Relaxed point defects in GdCoSi (Pnma)

Each is one defect in a periodic cell, named by the atoms that it adds and removes. Nearby atoms may have rearranged, and its site needn't be the most stable one. Unless it was free, the lattice is the bulk crystal's, which may come from another functional.

One Gd vacancy (Co16Gd15Si16, net moment 5.8 μB), relaxed in r2SCAN:
47
Lattice="-7.06 0 6.7088 -7.06 0 -6.7088 0 -8.5562 -6.7088" pbc="T T T"
Gd -7.24 -3.172 -8.811
Gd -10.755 -7.469 -7.959
Gd -3.707 -7.469 -7.992
Si -5.755 -5.403 -7.611
Co -8.057 -5.608 -7.382
Co -6.116 -7.469 -6.394
Co -13.05 -7.469 -6.217
Co -6.013 -3.102 -6.22
Si -8.413 -7.468 -5.964
Si -1.315 -7.469 -5.987
Si -8.348 -3.054 -5.906
Gd -3.363 -5.357 -5.518
Gd -10.366 -5.305 -5.523
Gd -6.864 -5.317 -4.688
Gd -13.955 -5.493 -4.374
Gd -6.895 -0.888 -4.375
Si -11.824 -7.469 -4.15
Si -4.879 -7.469 -4.119
Si -11.927 -3.215 -4.109
Si -4.867 -3.166 -4.109
Co -9.515 -7.469 -3.843
Co -2.513 -7.469 -3.819
Co -9.54 -3.194 -3.838
Co -2.48 -3.187 -3.838
Co -11.526 -5.306 -2.917
Co -4.599 -5.338 -2.925
Co -4.467 -1.075 -2.917
Co -11.659 -1.043 -2.925
Si -2.243 -5.313 -2.682
Si -9.303 -1.068 -2.682
Si -9.205 -5.33 -2.632
Si -2.145 -1.051 -2.632
Gd -7.209 -7.469 -2.147
Gd -7.24 -3.209 -2.102
Gd -10.786 -3.192 -1.239
Gd -3.726 -3.189 -1.239
Si -5.755 -0.978 -0.902
Si -5.716 -5.355 -0.704
Si -12.776 -1.026 -0.704
Co -8.057 -0.773 -0.673
Co -8.065 -5.344 -0.443
Co -1.006 -1.037 -0.443
Co -6.013 -3.28 0.489
Si -8.348 -3.327 0.803
Gd -10.366 -1.076 1.186
Gd -3.363 -1.024 1.191
Gd -6.864 -1.064 2.021

One Co vacancy (Co15Gd16Si16, net moment 1 μB), relaxed in r2SCAN:
47
Lattice="-7.06 0 6.7088 -7.06 0 -6.7088 0 -8.5562 -6.7088" pbc="T T T"
Gd -7.27 -3.293 -8.897
Gd -7.236 -7.487 -8.836
Gd -10.806 -7.487 -7.878
Gd -3.729 -7.487 -7.894
Si -5.735 -5.355 -7.425
Co -8.102 -5.361 -7.155
Co -6.023 -7.487 -6.221
Co -6.024 -3.226 -6.241
Si -8.391 -7.487 -5.966
Si -1.451 -7.487 -6.009
Si -8.381 -3.211 -5.957
Gd -10.379 -5.343 -5.46
Gd -3.363 -5.332 -5.474
Gd -6.815 -0.952 -4.741
Gd -6.883 -5.374 -4.546
Si -4.877 -7.487 -4.057
Si -11.94 -3.225 -4.09
Si -4.88 -3.192 -4.09
Si -11.844 -7.487 -3.935
Co -9.488 -7.487 -3.779
Co -2.493 -7.487 -3.833
Co -9.575 -3.202 -3.833
Co -2.515 -3.215 -3.833
Co -4.57 -5.355 -2.878
Co -11.64 -5.342 -2.876
Co -11.63 -1.063 -2.878
Co -4.58 -1.075 -2.876
Si -9.249 -5.353 -2.618
Si -2.203 -5.389 -2.618
Si -2.189 -1.064 -2.618
Si -9.263 -1.028 -2.618
Gd -7.27 -3.125 -2.188
Gd -7.22 -7.487 -1.96
Gd -10.745 -3.223 -1.236
Gd -3.685 -3.194 -1.236
Si -5.744 -5.185 -0.824
Si -12.804 -1.232 -0.824
Si -5.735 -1.062 -0.716
Co -8.13 -5.28 -0.503
Co -1.07 -1.138 -0.503
Co -8.102 -1.056 -0.446
Co -6.024 -3.191 0.468
Si -8.381 -3.206 0.752
Gd -10.379 -1.074 1.249
Gd -3.363 -1.086 1.235
Gd -6.815 -5.465 1.967
Gd -6.883 -1.043 2.163

One Si vacancy (Co16Gd16Si15, net moment 0.5 μB), relaxed in r2SCAN:
47
Lattice="-7.06 0 6.7088 -7.06 0 -6.7088 0 -8.5562 -6.7088" pbc="T T T"
Gd -7.285 -7.487 -8.77
Gd -7.244 -3.218 -8.8
Gd -3.769 -7.487 -8.033
Gd -10.771 -7.487 -7.921
Si -5.752 -5.329 -7.394
Co -8.142 -5.344 -7.12
Co -13.197 -7.487 -6.393
Co -6.001 -7.487 -6.244
Co -6.055 -3.186 -6.171
Si -8.394 -7.487 -5.966
Si -1.364 -7.487 -5.943
Si -8.407 -3.211 -5.878
Gd -3.356 -5.377 -5.476
Gd -10.443 -5.478 -5.272
Gd -6.817 -1.007 -4.551
Gd -6.888 -5.378 -4.547
Si -4.857 -7.487 -4.059
Si -4.865 -3.253 -4.061
Si -11.925 -3.164 -4.061
Co -2.479 -7.487 -3.789
Co -9.577 -3.188 -3.777
Co -2.517 -3.23 -3.777
Co -9.251 -7.487 -3.732
Co -4.577 -5.36 -2.855
Co -11.637 -1.057 -2.855
Co -11.621 -5.06 -2.708
Co -4.561 -1.357 -2.708
Si -2.191 -5.351 -2.607
Si -9.251 -1.066 -2.607
Si -9.269 -5.312 -2.542
Si -2.209 -1.105 -2.542
Gd -7.261 -7.487 -2.084
Gd -7.244 -3.199 -2.091
Gd -3.682 -3.288 -1.112
Gd -10.742 -3.129 -1.112
Si -5.729 -5.349 -0.693
Si -12.789 -1.068 -0.693
Si -5.752 -1.088 -0.685
Co -8.106 -5.328 -0.406
Co -8.142 -1.073 -0.411
Co -1.046 -1.09 -0.406
Co -6.055 -3.231 0.538
Si -8.407 -3.206 0.831
Gd -3.356 -1.04 1.232
Gd -10.443 -0.939 1.437
Gd -6.817 -5.41 2.158
Gd -6.888 -1.039 2.162
